Relaxed crystal structures

Cs2LiGaP2 (Ibam), relaxed in rev-vdW-DF2:
{"group": "Ibam", "cell": {"a": 6.297, "b": 16.359, "c": 6.266}, "sites": [["Cs", "8j", 0.2304, 0.1723, 0], ["Li", "4a", 0, 0, 0.25], ["Ga", "4b", 0.5, 0, 0.25], ["P", "8j", 0.2218, 0.4212, 0]]}

Cs2NaGaP2 (Ibam), relaxed in rev-vdW-DF2:
{"group": "Ibam", "cell": {"a": 6.73, "b": 15.909, "c": 6.477}, "sites": [["Cs", "8j", 0.2343, 0.1736, 0], ["Na", "4a", 0, 0, 0.25], ["Ga", "4b", 0.5, 0, 0.25], ["P", "8j", 0.1992, 0.4173, 0]]}

K2NaGaP2 (Ibam), relaxed in rev-vdW-DF2:
{"group": "Ibam", "cell": {"a": 6.56, "b": 14.431, "c": 6.392}, "sites": [["K", "8j", 0.2425, 0.1745, 0], ["Na", "4a", 0, 0, 0.25], ["Ga", "4b", 0.5, 0, 0.25], ["P", "8j", 0.2009, 0.4062, 0]]}

K2NaGaAs2 (Ibam), relaxed in rev-vdW-DF2:
{"group": "Ibam", "cell": {"a": 6.694, "b": 14.866, "c": 6.576}, "sites": [["K", "8j", 0.2416, 0.1731, 0], ["Na", "4a", 0, 0, 0.25], ["Ga", "4b", 0.5, 0, 0.25], ["As", "8j", 0.2041, 0.4032, 0]]}

K2LiGaAs2 (Ibam), relaxed in rev-vdW-DF2:
{"group": "Ibam", "cell": {"a": 6.287, "b": 14.961, "c": 6.369}, "sites": [["K", "8j", 0.2349, 0.1713, 0], ["Li", "4a", 0, 0, 0.25], ["Ga", "4b", 0.5, 0, 0.25], ["As", "8j", 0.2274, 0.4062, 0]]}

K3GaAs2 (Ibam), relaxed in rev-vdW-DF2:
{"group": "Ibam", "cell": {"a": 7.888, "b": 14.088, "c": 6.781}, "sites": [["K", "8j", 0.3033, 0.1788, 0], ["K", "4a", 0, 0, 0.25], ["Ga", "4b", 0.5, 0, 0.25], ["As", "8j", 0.1831, 0.4081, 0]]}

Rb2NaGaAs2 (Ibam), relaxed in rev-vdW-DF2:
{"group": "Ibam", "cell": {"a": 6.817, "b": 15.43, "c": 6.651}, "sites": [["Rb", "8j", 0.2372, 0.1726, 0], ["Na", "4a", 0, 0, 0.25], ["Ga", "4b", 0.5, 0, 0.25], ["As", "8j", 0.2033, 0.4087, 0]]}

Cs2KGaAs2 (Ibam), relaxed in rev-vdW-DF2:
{"group": "Ibam", "cell": {"a": 7.633, "b": 15.762, "c": 6.885}, "sites": [["Cs", "8j", 0.2613, 0.1739, 0], ["K", "4a", 0, 0, 0.25], ["Ga", "4b", 0.5, 0, 0.25], ["As", "8j", 0.1818, 0.4143, 0]]}

Rb2NaGaAs2 (Pccm), relaxed in rev-vdW-DF2:
{"group": "Pccm", "cell": {"a": 6.858, "b": 7.719, "c": 6.656}, "sites": [["Rb", "4q", 0.25, 0.3467, 0], ["Na", "2e", 0, 0, 0.25], ["Ga", "2f", 0.5, 0, 0.25], ["As", "4q", 0.2952, 0.8197, 0]]}

Rb2NaGaAs2 (Pmma), relaxed in rev-vdW-DF2:
{"group": "Pmma", "cell": {"a": 10.599, "b": 4.442, "c": 8.192}, "sites": [["Rb", "2b", 0, 0.5, 0], ["Rb", "2c", 0, 0, 0.5], ["Na", "2f", 0.25, 0.5, 0.3257], ["Ga", "2e", 0.25, 0, 0.8415], ["As", "2f", 0.25, 0.5, 0.6772], ["As", "2e", 0.25, 0, 0.1293]]}
